Relaxed point defects in Cu3Ga3In2P2S6 (I-43m)

Each is one defect in a periodic cell, named by the atoms that it adds and removes. Nearby atoms may have rearranged, and its site needn't be the most stable one. Unless it was free, the lattice is the bulk crystal's, which may come from another functional.

S in place of one Ga atom (Cu12Ga11In8P8S25, charge +1, atomic moments summing to 1.7 μB), relaxed in r2SCAN+rVV10:
64
Lattice="0 0 -10.878 0 10.878 0 10.878 0 0" pbc="T T T"
S 2.209 0.017 -10.852
Cu 8.187 5.435 -10.875
Cu 5.514 8.089 -10.869
Ga 10.781 8.089 -10.802
P 1.082 1.305 -9.574
S 6.74 1.284 -9.595
S 4.167 4.157 -9.617
S 9.625 4.216 -9.571
S 6.715 6.631 -9.575
S 1.293 6.746 -9.598
S 4.472 9.5 -9.519
P 9.45 9.505 -9.494
In 2.765 8.28 -8.301
In 2.773 2.695 -8.184
In 8.247 2.658 -8.221
Ga 5.403 5.405 -8.134
Cu 0.038 5.461 -8.129
In 8.035 8.045 -8.053
Cu 5.488 10.829 -8.089
Ga 10.776 10.802 -8.062
P 6.803 4.097 -6.782
P 4.075 6.779 -6.773
S 4.166 1.262 -6.722
S 9.624 1.308 -6.662
S 1.303 4.136 -6.744
S 9.629 6.725 -6.694
S 1.319 9.605 -6.748
S 6.736 9.584 -6.622
Ga 5.403 2.745 -5.473
Cu 0.059 8.154 -5.467
Cu 2.703 0.001 -5.442
Cu 8.187 0.002 -5.443
Cu 0.037 2.752 -5.419
Ga 2.698 5.442 -5.438
Ga 8.2 5.433 -5.447
Ga 5.409 8.145 -5.416
S 6.715 1.304 -4.248
S 9.628 4.186 -4.154
S 4.168 9.618 -4.154
S 9.632 9.59 -4.202
S 1.293 1.282 -4.133
P 4.076 4.107 -4.1
S 1.308 6.753 -4.127
P 6.795 6.775 -4.105
Cu 5.513 0.01 -2.789
Ga 10.781 0.078 -2.791
In 8.034 2.826 -2.834
Cu 0.058 5.413 -2.726
Ga 5.41 5.464 -2.735
In 2.785 8.184 -2.695
In 8.263 8.2 -2.68
In 2.767 2.578 -2.599
S 4.47 1.357 -1.377
P 9.45 1.386 -1.374
S 1.319 4.131 -1.276
S 6.735 4.256 -1.294
S 4.168 6.725 -1.261
S 9.63 6.677 -1.289
P 1.122 9.594 -1.285
S 6.75 9.575 -1.304
Cu 5.487 2.79 -0.051
Ga 10.777 2.817 -0.078
Cu 2.703 5.435 0
Ga 8.121 10.87 -0.01

S in place of one In atom (Cu12Ga12In7P8S25, charge +1), loosely relaxed in r2SCAN+rVV10:
64
Lattice="0 0 -10.878 0 10.878 0 10.878 0 0" pbc="T T T"
Ga 0.013 8.179 -10.876
Ga 2.839 0.059 -10.822
Ga 0.047 2.839 -10.837
S 4.162 4.147 -9.76
S 6.721 1.247 -9.635
S 9.578 4.196 -9.604
S 1.258 6.712 -9.631
S 6.706 6.705 -9.617
S 4.197 9.582 -9.599
P 9.592 9.585 -9.501
P 1.5 1.523 -9.346
In 8.21 2.635 -8.244
Ga 5.398 5.389 -8.241
In 2.639 8.209 -8.243
S 2.729 2.79 -8.066
Cu 10.841 5.463 -8.143
In 8.102 8.096 -8.112
Cu 5.471 10.842 -8.138
Ga 0.041 0.04 -8.04
P 6.745 4.062 -6.819
P 4.066 6.737 -6.825
S 4.156 1.117 -6.741
S 9.577 1.278 -6.682
S 1.116 4.134 -6.749
S 9.586 6.72 -6.689
S 1.287 9.582 -6.682
S 6.723 9.577 -6.687
Ga 5.396 2.64 -5.495
Ga 2.656 5.387 -5.495
Ga 8.136 5.41 -5.469
Ga 5.409 8.13 -5.468
Cu 10.844 2.738 -5.419
Cu 10.854 8.152 -5.423
Cu 2.757 10.849 -5.425
Cu 8.156 10.84 -5.418
S 1.259 1.251 -4.171
S 6.703 1.265 -4.179
S 9.585 4.191 -4.16
S 1.272 6.692 -4.187
S 4.192 9.577 -4.156
P 4.065 4.055 -4.144
P 6.768 6.764 -4.116
S 9.626 9.616 -4.13
In 8.101 2.768 -2.785
In 2.768 8.097 -2.783
Ga 0.015 0.008 -2.702
In 2.638 2.636 -2.669
Ga 5.408 5.412 -2.75
Cu 10.855 5.454 -2.728
In 8.211 8.207 -2.674
Cu 5.457 10.848 -2.727
S 4.199 1.283 -1.297
P 9.595 1.381 -1.294
S 1.288 4.198 -1.297
S 6.725 4.194 -1.305
S 4.192 6.725 -1.302
S 9.625 6.751 -1.267
P 1.389 9.595 -1.286
S 6.753 9.617 -1.266
Ga 8.186 0.002 -0.002
Cu 5.47 2.749 -0.035
Cu 2.758 5.457 -0.026
Cu 8.157 5.463 -0.04
Cu 5.46 8.155 -0.036

P in place of one Cu atom (Cu11Ga12In8P9S24, charge +1, atomic moments summing to 0.6 μB), loosely relaxed in r2SCAN+rVV10:
64
Lattice="0 0 -10.878 0 10.878 0 10.878 0 0" pbc="T T T"
Ga 8.141 0.033 -10.874
Cu 5.505 8.179 -10.871
Ga 10.837 2.685 -10.772
S 6.684 1.254 -9.613
S 4.237 4.134 -9.598
S 9.549 4.122 -9.577
S 6.726 6.687 -9.594
S 4.154 9.56 -9.613
P 1.375 1.325 -9.511
S 0.949 6.717 -9.463
P 9.504 9.584 -9.507
In 8.178 2.586 -8.189
Ga 5.467 5.408 -8.17
In 2.644 8.208 -8.208
Cu 5.429 10.815 -8.176
Ga 0.009 0 -8.118
In 2.846 2.777 -8.098
In 8.086 8.08 -8.092
Cu 10.757 5.268 -8.027
P 6.804 4.087 -6.758
P 4.097 6.758 -6.798
S 4.19 1.249 -6.716
S 9.628 1.266 -6.69
S 1.307 4.112 -6.69
S 9.633 6.732 -6.701
S 1.289 9.612 -6.701
S 6.728 9.602 -6.709
Ga 8.229 5.439 -5.467
Ga 5.426 8.187 -5.468
Cu 2.706 0.018 -5.431
Cu 0.008 2.682 -5.421
Ga 5.441 2.68 -5.448
Ga 2.711 5.42 -5.446
Cu 0.012 8.169 -5.432
Cu 8.166 10.861 -5.447
S 6.714 1.263 -4.178
S 9.632 4.168 -4.174
S 1.295 6.702 -4.178
P 6.844 6.798 -4.183
S 4.18 9.622 -4.184
S 9.637 9.623 -4.157
S 1.29 1.287 -4.105
P 4.13 4.103 -4.1
In 8.126 2.751 -2.819
Ga 5.588 5.409 -2.807
In 2.835 8.068 -2.814
Cu 5.42 0.007 -2.729
Cu 10.816 5.501 -2.748
In 8.195 8.265 -2.685
Ga 0.029 10.848 -2.706
In 2.72 2.668 -2.636
S 4.452 6.801 -1.46
P 9.574 1.348 -1.336
S 6.758 4.139 -1.309
S 9.549 6.737 -1.275
P 1.376 9.484 -1.333
S 6.732 9.659 -1.275
S 4.171 1.266 -1.244
S 1.17 4.22 -1.24
P 2.282 5.865 -0.181
Cu 5.463 2.72 -0.025
Cu 8.146 5.409 -0.012
Ga 10.756 8.217 -0.042
Ga 2.738 10.852 0.001

P in place of one Ga atom (Cu12Ga11In8P9S24, charge +1, atomic moments summing to 0.7 μB), loosely relaxed in r2SCAN+rVV10:
64
Lattice="0 0 -10.878 0 10.878 0 10.878 0 0" pbc="T T T"
P 2.775 0.031 -10.849
Ga 10.867 8.167 -10.828
P 1.311 1.298 -9.578
S 6.703 1.26 -9.619
S 4.166 4.157 -9.617
S 9.622 4.169 -9.593
S 1.265 6.713 -9.614
S 6.697 6.693 -9.599
S 4.16 9.58 -9.612
P 9.496 9.535 -9.516
In 8.218 2.645 -8.233
Ga 5.429 5.414 -8.175
In 2.62 8.19 -8.197
Cu 5.427 10.835 -8.171
In 2.789 2.766 -8.113
Cu 10.871 5.438 -8.149
In 8.072 8.063 -8.079
Ga 10.846 10.842 -8.124
P 6.793 4.097 -6.782
P 4.108 6.782 -6.779
S 4.166 1.264 -6.721
S 9.621 1.286 -6.709
S 1.285 4.161 -6.718
S 9.614 6.722 -6.695
S 1.28 9.619 -6.705
S 6.716 9.608 -6.697
Ga 5.429 2.705 -5.463
Cu 10.872 2.73 -5.44
Ga 2.71 5.44 -5.44
Ga 8.186 5.437 -5.441
Cu 0.005 8.16 -5.44
Ga 5.438 8.177 -5.435
Cu 2.718 10.874 -5.443
Cu 8.175 10.866 -5.443
S 1.265 1.265 -4.165
S 6.699 1.28 -4.187
S 9.614 4.184 -4.157
S 1.291 6.726 -4.153
S 4.171 9.613 -4.168
P 4.108 4.101 -4.098
P 6.786 6.781 -4.099
S 9.644 9.617 -4.137
In 8.071 2.801 -2.816
In 2.811 8.109 -2.769
Ga 10.868 0.05 -2.712
In 2.621 2.683 -2.69
Cu 0.005 5.438 -2.719
Ga 5.439 5.445 -2.702
In 8.233 8.222 -2.656
Cu 5.439 10.877 -2.736
S 4.162 1.268 -1.303
P 9.496 1.364 -1.345
S 1.279 4.172 -1.261
S 6.716 4.183 -1.271
S 4.171 6.71 -1.265
S 9.644 6.742 -1.262
P 1.404 9.621 -1.257
S 6.71 9.604 -1.275
Cu 5.426 2.707 -0.047
Ga 10.847 2.754 -0.036
Cu 2.718 5.434 -0.006
Cu 8.175 5.437 -0.01
Cu 5.436 8.146 -0.001
Ga 8.127 10.871 -0.008

P in place of one In atom (Cu12Ga12In7P9S24, charge +2), relaxed in r2SCAN+rVV10:
64
Lattice="0 0 -10.878 0 10.878 0 10.878 0 0" pbc="T T T"
Ga 2.821 0.024 -10.856
Ga 0.024 2.819 -10.857
Cu 2.731 5.378 -10.856
Cu 5.374 2.733 -10.845
S 6.705 1.264 -9.617
S 9.597 4.18 -9.593
S 1.269 6.702 -9.618
S 6.659 6.656 -9.606
S 4.181 9.592 -9.594
S 3.985 3.985 -9.454
P 9.574 9.571 -9.521
P 1.495 1.495 -9.385
In 8.221 2.628 -8.253
In 2.632 8.217 -8.251
Cu 5.378 0.029 -8.151
Cu 0.037 5.376 -8.151
Ga 0.024 0.022 -8.062
P 2.789 2.785 -8.095
Ga 5.432 5.427 -8.11
In 8.087 8.082 -8.113
S 3.986 1.428 -6.897
S 1.432 3.98 -6.898
P 6.811 4.088 -6.793
P 4.093 6.806 -6.791
S 9.596 1.287 -6.701
S 9.634 6.689 -6.727
S 1.289 9.594 -6.7
S 6.694 9.63 -6.727
Cu 2.735 0.03 -5.503
Cu 0.028 2.727 -5.499
Ga 5.433 2.771 -5.453
Ga 2.774 5.427 -5.453
Ga 8.199 5.444 -5.437
Cu 10.869 8.143 -5.445
Ga 5.451 8.194 -5.436
Cu 8.147 10.865 -5.445
S 1.268 1.265 -4.178
S 6.659 1.274 -4.225
S 9.631 4.153 -4.19
S 1.278 6.654 -4.225
S 4.158 9.627 -4.191
S 9.614 9.611 -4.167
P 4.094 4.089 -4.075
P 6.79 6.784 -4.096
In 8.085 2.767 -2.797
In 2.77 8.081 -2.799
In 2.633 2.63 -2.663
Ga 5.451 5.444 -2.686
Cu 10.869 5.433 -2.737
In 8.233 8.229 -2.651
Ga 0 10.873 -2.734
Cu 5.436 10.866 -2.736
S 4.181 1.287 -1.286
P 9.574 1.362 -1.31
S 1.288 4.178 -1.288
S 4.157 6.689 -1.253
S 9.614 6.712 -1.27
P 1.367 9.571 -1.309
S 6.715 9.61 -1.271
S 6.692 4.152 -1.25
Cu 8.147 5.434 -0.015
Ga -0.001 8.146 -0.009
Cu 5.437 8.143 -0.016
Ga 8.148 10.873 -0.009

P in place of one In atom (Cu12Ga12In7P9S24, charge +1, atomic moments summing to 0.8 μB), relaxed in r2SCAN+rVV10:
64
Lattice="0 0 -10.878 0 10.878 0 10.878 0 0" pbc="T T T"
Ga 2.812 0.06 -10.82
Ga 0.065 2.808 -10.82
S 6.713 1.255 -9.625
S 4.065 4.063 -9.614
S 9.59 4.179 -9.602
S 1.258 6.708 -9.625
S 6.689 6.686 -9.609
S 4.183 9.587 -9.601
P 9.59 9.587 -9.505
P 1.548 1.544 -9.337
In 8.215 2.633 -8.248
Ga 5.406 5.405 -8.193
Cu 10.864 5.417 -8.157
In 2.637 8.211 -8.249
Cu 5.423 10.861 -8.157
Ga 0.065 0.06 -8.073
In 8.1 8.095 -8.108
P 2.875 2.873 -8.007
S 4.065 1.267 -6.818
S 1.27 4.061 -6.818
P 6.761 4.067 -6.812
P 4.069 6.758 -6.812
S 9.59 1.279 -6.702
S 9.605 6.699 -6.708
S 1.284 9.586 -6.702
S 6.703 9.6 -6.708
Ga 5.406 2.686 -5.474
Cu 10.863 2.722 -5.461
Ga 2.688 5.404 -5.475
Ga 8.159 5.416 -5.463
Ga 5.42 8.154 -5.462
Cu 2.727 10.863 -5.462
Cu 10.859 8.148 -5.441
Cu 8.151 10.855 -5.441
S 1.259 1.256 -4.172
S 6.689 1.271 -4.195
S 9.604 4.171 -4.18
S 1.274 6.685 -4.194
S 4.174 9.601 -4.181
P 4.07 4.069 -4.121
P 6.773 6.769 -4.112
S 9.619 9.615 -4.147
In 8.099 2.771 -2.785
In 2.776 8.095 -2.785
Ga 0.005 0 -2.711
In 2.637 2.633 -2.669
Ga 5.421 5.418 -2.727
Cu 10.859 5.438 -2.732
In 8.22 8.216 -2.664
Cu 5.442 10.855 -2.734
S 4.183 1.28 -1.294
P 9.591 1.376 -1.294
S 1.284 4.179 -1.294
S 6.703 4.172 -1.28
S 4.175 6.699 -1.28
S 9.619 6.734 -1.266
P 1.381 9.587 -1.294
S 6.736 9.615 -1.266
Ga 8.173 0 -0.003
Cu 5.421 2.724 -0.017
Cu 2.726 5.419 -0.019
Cu 8.151 5.44 -0.026
Cu 5.442 8.147 -0.026
Ga 0.004 8.169 -0.002

Cu in place of one S atom (Cu13Ga12In8P8S23, charge +1), loosely relaxed in r2SCAN+rVV10:
64
Lattice="0 0 -10.878 0 10.878 0 10.878 0 0" pbc="T T T"
Ga 10.839 8.165 -10.855
Ga 8.163 10.841 -10.853
Ga 2.698 0.001 -10.824
Ga 10.875 2.697 -10.827
Cu 8.163 5.44 -10.819
Cu 5.44 8.163 -10.818
Cu 4.484 4.494 -10.218
S 6.717 1.219 -9.569
S 9.613 4.155 -9.582
S 1.216 6.719 -9.569
S 4.154 9.612 -9.581
P 1.444 1.445 -9.474
S 6.662 6.663 -9.542
P 9.562 9.563 -9.468
In 3.12 3.121 -8.374
In 8.226 2.645 -8.212
In 2.646 8.225 -8.21
Ga 0.069 0.072 -8.096
Ga 5.36 5.359 -8.121
Cu 10.863 5.385 -8.098
In 8.088 8.089 -8.059
Cu 5.383 10.863 -8.098
S 4.128 1.371 -6.779
S 1.372 4.13 -6.777
P 6.773 4.072 -6.761
P 4.074 6.772 -6.761
S 9.608 1.287 -6.685
S 9.601 6.701 -6.676
S 1.286 9.611 -6.689
S 6.698 9.6 -6.675
Cu 2.764 0.02 -5.49
Cu 0.021 2.764 -5.49
Ga 5.419 2.68 -5.436
Ga 2.68 5.421 -5.434
Ga 8.161 5.432 -5.427
Ga 5.431 8.161 -5.424
Cu 10.875 8.15 -5.44
Cu 8.148 10.874 -5.439
S 1.247 1.247 -4.189
S 6.694 1.27 -4.15
S 9.596 4.153 -4.163
S 4.153 9.598 -4.16
S 9.595 9.596 -4.157
P 4.079 4.079 -4.081
S 1.269 6.696 -4.149
P 6.767 6.765 -4.064
In 8.086 2.766 -2.761
In 2.769 8.085 -2.76
In 2.618 2.618 -2.691
Ga 5.408 5.41 -2.704
Cu 10.821 5.458 -2.725
Cu 5.456 10.824 -2.723
Ga 10.865 10.864 -2.741
In 8.22 8.221 -2.639
S 4.107 1.218 -1.299
P 9.536 1.328 -1.316
S 1.214 4.106 -1.301
P 1.331 9.537 -1.314
S 6.659 4.188 -1.179
S 4.188 6.657 -1.174
S 9.583 6.714 -1.231
S 6.714 9.585 -1.23
Cu 5.636 2.436 -0.247
Cu 2.43 5.64 -0.247

Cu in place of one S atom (Cu13Ga12In8P8S23, charge -1), loosely relaxed in r2SCAN+rVV10:
64
Lattice="0 0 -10.878 0 10.878 0 10.878 0 0" pbc="T T T"
Ga 10.857 2.659 -10.828
Cu 8.201 5.481 -10.824
Cu 5.475 8.186 -10.826
Ga 10.846 8.166 -10.839
Ga 8.164 10.845 -10.839
Ga 2.669 10.864 -10.821
Cu 4.619 4.604 -10.406
S 6.731 1.222 -9.551
S 9.616 4.149 -9.585
S 1.224 6.728 -9.557
S 4.152 9.612 -9.584
P 1.387 1.388 -9.47
S 6.884 6.881 -9.548
P 9.577 9.578 -9.464
In 3.139 3.222 -8.823
Ga 5.456 5.42 -8.366
In 8.22 2.672 -8.172
In 2.678 8.209 -8.173
Ga 0.058 0.052 -8.116
Cu 10.867 5.371 -8.078
Cu 5.357 10.874 -8.074
In 8.164 8.17 -7.965
S 4.086 1.466 -6.871
S 1.441 4.1 -6.85
P 6.792 4.16 -6.785
P 4.173 6.773 -6.799
S 9.628 1.288 -6.68
S 1.298 9.623 -6.682
S 9.633 6.694 -6.633
S 6.686 9.635 -6.635
Cu 2.801 0.078 -5.527
Ga 5.409 2.727 -5.529
Cu 0.072 2.789 -5.512
Ga 2.735 5.413 -5.526
Cu 8.157 0.024 -5.413
Ga 8.174 5.412 -5.402
Cu 0.031 8.158 -5.412
Ga 5.41 8.166 -5.408
S 1.268 1.261 -4.178
S 6.669 1.316 -4.184
S 1.325 6.673 -4.182
S 9.606 9.604 -4.151
P 4.089 4.087 -4.085
S 9.608 4.127 -4.138
S 4.125 9.604 -4.143
P 6.771 6.771 -4.041
Cu 10.847 5.46 -2.776
Cu 5.454 10.844 -2.772
In 2.637 2.641 -2.664
In 8.04 2.782 -2.738
Ga 5.407 5.409 -2.674
In 2.788 8.04 -2.73
Ga 0.004 10.875 -2.738
In 8.224 8.227 -2.628
S 4.097 1.167 -1.323
P 9.51 1.321 -1.331
S 1.152 4.092 -1.33
S 9.63 6.721 -1.266
P 1.331 9.513 -1.324
S 6.716 9.626 -1.263
S 6.628 4.195 -1.102
S 4.184 6.612 -1.095
Cu 5.546 2.413 -0.167
Cu 2.421 5.487 -0.126

Cu in place of one S atom (Cu13Ga12In8P8S23, charge -3), loosely relaxed in r2SCAN+rVV10:
64
Lattice="0 0 -10.878 0 10.878 0 10.878 0 0" pbc="T T T"
Cu 5.418 8.133 -10.871
Ga 10.817 8.174 -10.877
Ga 2.612 10.852 -10.851
Cu 5.235 2.348 -10.733
Cu 8.146 5.498 -10.736
Cu 4.512 4.658 -10.269
S 9.64 4.154 -9.552
S 1.215 6.761 -9.581
S 4.11 9.598 -9.611
S 6.716 1.156 -9.505
P 1.35 1.422 -9.526
S 6.81 6.916 -9.474
P 9.552 9.621 -9.54
In 3.266 3.065 -8.772
Ga 5.327 5.495 -8.265
Ga 0.044 0.075 -8.188
In 8.157 2.706 -8.185
In 2.685 8.191 -8.159
Cu 0.066 5.365 -8.089
Cu 5.346 10.789 -8.07
In 8.174 8.211 -8
S 1.556 4.105 -6.901
S 4.084 1.379 -6.846
P 6.744 4.178 -6.756
S 9.642 1.306 -6.738
S 9.679 6.738 -6.706
P 4.16 6.843 -6.674
S 1.283 9.653 -6.729
S 6.703 9.623 -6.626
Cu 0.195 2.749 -5.64
Cu 2.782 0.034 -5.485
Cu 8.234 0.007 -5.46
Ga 5.416 2.64 -5.493
Ga 2.762 5.399 -5.464
Ga 8.259 5.422 -5.444
Cu 0.071 8.163 -5.428
Ga 5.454 8.189 -5.323
S 9.8 4.142 -4.323
S 6.714 1.215 -4.234
S 1.285 1.273 -4.174
S 1.335 6.694 -4.161
S 9.635 9.596 -4.151
P 4.162 4.07 -4.078
P 6.805 6.718 -4.066
S 4.128 9.615 -4.097
In 7.869 3.114 -2.961
Cu 10.825 5.45 -2.77
Cu 5.491 10.854 -2.753
Ga 10.813 0.09 -2.734
In 2.674 2.664 -2.666
Ga 5.928 4.92 -2.714
In 2.835 8.009 -2.679
In 8.21 8.205 -2.663
P 9.371 1.492 -1.47
P 1.277 9.527 -1.377
S 4.077 1.127 -1.324
S 1.188 4.119 -1.316
S 6.723 9.603 -1.259
S 4.242 6.581 -1.216
S 9.576 6.684 -1.247
S 6.373 4.2 -0.531
Cu 2.432 5.661 -0.25
Ga 8.153 0.058 -0.046
Ga 10.797 2.676 -0.021

Cu in place of one S atom (Cu13Ga12In8P8S23, charge -2, atomic moments summing to 0.6 μB), loosely relaxed in r2SCAN+rVV10:
64
Lattice="0 0 -10.878 0 10.878 0 10.878 0 0" pbc="T T T"
Ga 10.844 8.166 -10.876
Ga 2.637 10.855 -10.857
Cu 8.203 5.543 -10.715
Cu 4.526 4.481 -10.169
S 9.648 4.153 -9.557
S 1.243 6.739 -9.597
S 4.124 9.602 -9.619
S 6.743 1.146 -9.512
P 1.36 1.423 -9.546
S 6.815 6.927 -9.485
P 9.577 9.609 -9.534
In 3.049 3.178 -8.621
Ga 0.075 0.065 -8.177
In 8.199 2.68 -8.191
Ga 5.469 5.446 -8.245
In 2.694 8.186 -8.18
Cu 0.04 5.406 -8.103
Cu 5.334 10.822 -8.085
In 8.171 8.236 -7.989
S 4.072 1.424 -6.874
S 1.434 4.13 -6.815
S 9.649 1.279 -6.734
P 6.795 4.141 -6.741
S 9.657 6.747 -6.695
P 4.164 6.779 -6.737
S 1.307 9.638 -6.731
S 6.68 9.636 -6.634
Cu 0.108 2.73 -5.553
Cu 8.219 0.002 -5.454
Cu 2.789 0.06 -5.515
Ga 5.412 2.646 -5.495
Ga 2.75 5.406 -5.458
Ga 8.258 5.429 -5.418
Cu 0.067 8.17 -5.436
Ga 5.447 8.156 -5.369
S 9.735 4.143 -4.252
S 6.706 1.228 -4.239
S 1.277 1.256 -4.179
S 1.334 6.705 -4.169
S 4.132 9.604 -4.154
S 9.63 9.593 -4.159
P 4.145 4.072 -4.086
P 6.788 6.715 -4.06
In 7.78 3.125 -2.879
Cu 10.86 5.449 -2.776
Cu 5.495 10.821 -2.785
Ga 10.801 0.085 -2.736
In 2.656 2.656 -2.688
In 2.824 8.048 -2.715
In 8.213 8.205 -2.668
Ga 5.769 5.051 -2.646
P 9.366 1.487 -1.47
P 1.284 9.539 -1.377
S 4.086 1.134 -1.347
S 1.199 4.113 -1.319
S 9.6 6.694 -1.26
S 6.732 9.599 -1.262
S 4.218 6.608 -1.245
S 6.371 4.302 -0.484
Cu 2.493 5.569 -0.207
Cu 5.505 2.283 -0.121
Ga 8.182 0.037 -0.047
Ga 10.793 2.677 -0.038
Cu 5.412 8.136 -0.006

Cu in place of one P atom (Cu13Ga12In8P7S24, charge +2), loosely relaxed in r2SCAN+rVV10:
64
Lattice="0 0 -10.878 0 10.878 0 10.878 0 0" pbc="T T T"
Ga 8.159 0.013 -10.866
Ga 0.013 8.155 -10.864
Cu 1.058 1.068 -9.828
S 6.716 1.263 -9.614
S 4.082 4.08 -9.645
S 9.577 4.244 -9.578
S 1.265 6.714 -9.613
S 6.658 6.661 -9.596
S 4.238 9.58 -9.581
P 9.55 9.55 -9.513
In 2.566 2.567 -8.313
In 8.211 2.64 -8.237
Ga 5.352 5.35 -8.19
In 2.64 8.211 -8.236
Cu 10.854 5.464 -8.133
In 8.064 8.064 -8.094
Cu 5.461 10.854 -8.136
Ga 10.824 10.824 -7.968
S 4.083 1.236 -6.797
S 1.233 4.082 -6.798
P 6.757 4.073 -6.804
P 4.074 6.756 -6.804
S 9.592 6.721 -6.688
S 6.721 9.593 -6.69
S 9.583 1.295 -6.643
S 1.296 9.584 -6.643
Ga 5.353 2.689 -5.524
Ga 2.688 5.351 -5.526
Ga 8.146 5.417 -5.458
Ga 5.419 8.145 -5.459
Cu 10.856 2.74 -5.417
Cu 10.875 8.144 -5.416
Cu 2.743 10.857 -5.417
Cu 8.143 10.875 -5.417
S 1.265 1.265 -4.162
S 6.663 1.28 -4.219
S 9.594 4.185 -4.157
S 1.281 6.662 -4.221
S 4.187 9.593 -4.157
P 4.072 4.073 -4.12
P 6.767 6.766 -4.111
S 9.618 9.619 -4.14
In 8.065 2.783 -2.813
In 2.784 8.064 -2.814
Ga 0.016 0.014 -2.718
In 2.641 2.64 -2.664
Ga 5.42 5.417 -2.733
Cu 10.875 5.467 -2.74
In 8.207 8.205 -2.675
Cu 5.466 10.875 -2.738
S 4.239 1.294 -1.297
P 9.557 1.371 -1.322
S 1.297 4.243 -1.3
S 6.722 4.187 -1.284
S 4.189 6.721 -1.286
S 9.616 6.736 -1.263
P 1.368 9.551 -1.324
S 6.738 9.616 -1.263
Ga 10.823 2.931 -0.052
Ga 2.917 10.825 -0.051
Cu 5.463 2.739 -0.023
Cu 2.744 5.462 -0.023
Cu 8.139 5.467 -0.002
Cu 5.465 8.142 -0.003

Cu in place of one P atom (Cu13Ga12In8P7S24, charge -2), loosely relaxed in r2SCAN+rVV10:
64
Lattice="0 0 -10.878 0 10.878 0 10.878 0 0" pbc="T T T"
Cu 5.378 2.687 -10.869
Cu 8.124 5.405 -10.875
Cu 2.79 5.465 -10.868
Cu 5.482 8.198 -10.87
Ga 10.86 8.173 -10.869
Ga 8.288 0.043 -10.834
Cu 1.164 1.224 -9.659
S 4.146 9.619 -9.657
S 6.763 1.27 -9.607
S 9.639 4.209 -9.645
S 1.278 6.738 -9.609
S 6.674 6.672 -9.601
S 4.089 4.099 -9.549
P 9.649 9.59 -9.432
In 8.344 2.624 -8.255
Cu 5.384 0.007 -8.193
In 2.361 2.712 -8.152
Ga 5.405 5.352 -8.194
Cu 10.822 5.481 -8.158
In 8.075 8.123 -8.165
In 2.687 8.24 -8.226
Ga 0.348 10.874 -7.968
S 4.096 1.323 -6.771
P 6.817 4.046 -6.83
P 4.121 6.756 -6.795
S 9.645 1.235 -6.675
S 9.535 6.742 -6.694
S 6.685 9.615 -6.743
S 1.178 4.261 -6.617
S 1.365 9.458 -6.513
Cu 8.131 0.006 -5.481
Ga 5.407 2.683 -5.52
Ga 2.714 5.416 -5.461
Ga 8.134 5.415 -5.459
Ga 5.448 8.17 -5.467
Cu 2.791 0.008 -5.404
Cu 10.823 2.72 -5.399
Cu 10.788 8.108 -5.368
S 6.676 1.273 -4.207
S 1.295 6.682 -4.198
S 9.57 9.637 -4.151
S 1.278 1.269 -4.14
P 4.117 4.08 -4.118
S 9.537 4.179 -4.135
P 6.778 6.78 -4.099
S 4.242 9.591 -4.131
In 8.071 2.712 -2.758
Cu 10.788 5.511 -2.775
In 2.806 8.037 -2.839
Cu 5.48 0.011 -2.678
Ga 10.861 0.011 -2.702
Ga 5.447 5.41 -2.708
In 2.683 2.648 -2.633
In 8.21 8.233 -2.646
P 1.326 9.423 -1.453
S 1.362 4.366 -1.421
S 4.146 1.221 -1.258
P 9.646 1.447 -1.288
S 6.683 4.134 -1.263
S 4.24 6.743 -1.285
S 9.568 6.726 -1.245
S 6.801 9.662 -1.216
Ga 0.341 2.915 -0.002
Ga 2.543 10.832 -0.044

Cu in place of one P atom (Cu13Ga12In8P7S24, charge -4), loosely relaxed in r2SCAN+rVV10:
64
Lattice="0 0 -10.878 0 10.878 0 10.878 0 0" pbc="T T T"
Cu 2.756 5.473 -10.875
Ga 8.285 0.038 -10.838
Ga 0.04 8.279 -10.84
Ga 2.881 0.168 -10.711
Ga 0.171 2.884 -10.706
Cu 1.021 1.02 -9.857
S 6.784 1.289 -9.588
S 4.118 4.114 -9.603
S 9.549 4.314 -9.594
S 6.633 6.633 -9.621
S 1.292 6.781 -9.588
S 4.313 9.549 -9.597
P 9.601 9.596 -9.41
In 2.427 2.426 -8.452
In 8.328 2.666 -8.211
Ga 5.359 5.359 -8.215
In 8.059 8.057 -8.227
In 2.668 8.328 -8.212
Cu 5.476 0.001 -8.128
Cu 0.004 5.474 -8.124
Ga 0.174 0.17 -7.993
S 4.117 1.274 -6.764
S 1.276 4.116 -6.761
P 6.756 4.069 -6.809
P 4.07 6.754 -6.807
S 9.54 6.732 -6.691
S 6.732 9.538 -6.692
S 9.55 1.282 -6.564
S 1.285 9.548 -6.563
Ga 5.36 2.662 -5.52
Ga 2.663 5.359 -5.517
Ga 8.134 5.414 -5.464
Ga 5.415 8.132 -5.463
Cu 2.756 0.002 -5.403
Cu 0.003 2.753 -5.403
Cu 10.802 8.134 -5.392
Cu 8.132 10.801 -5.396
S 6.634 1.256 -4.245
S 1.255 6.633 -4.243
S 1.291 1.29 -4.096
P 4.072 4.07 -4.124
S 9.539 4.187 -4.145
P 6.78 6.778 -4.099
S 4.19 9.539 -4.144
S 9.64 9.642 -4.081
In 8.058 2.651 -2.82
In 2.656 8.056 -2.822
Ga 5.414 5.415 -2.744
Cu 10.802 5.484 -2.743
In 8.228 8.226 -2.651
Cu 5.49 10.802 -2.743
Ga 0.04 0.036 -2.598
In 2.668 2.668 -2.552
S 4.313 1.281 -1.33
P 9.6 1.467 -1.281
S 6.732 4.186 -1.339
S 1.284 4.313 -1.327
S 4.189 6.734 -1.338
P 1.469 9.593 -1.284
S 9.641 6.797 -1.236
S 6.802 9.642 -1.235
Cu 8.133 5.483 -0.075
Cu 5.489 8.135 -0.075
Cu 5.477 2.749 0
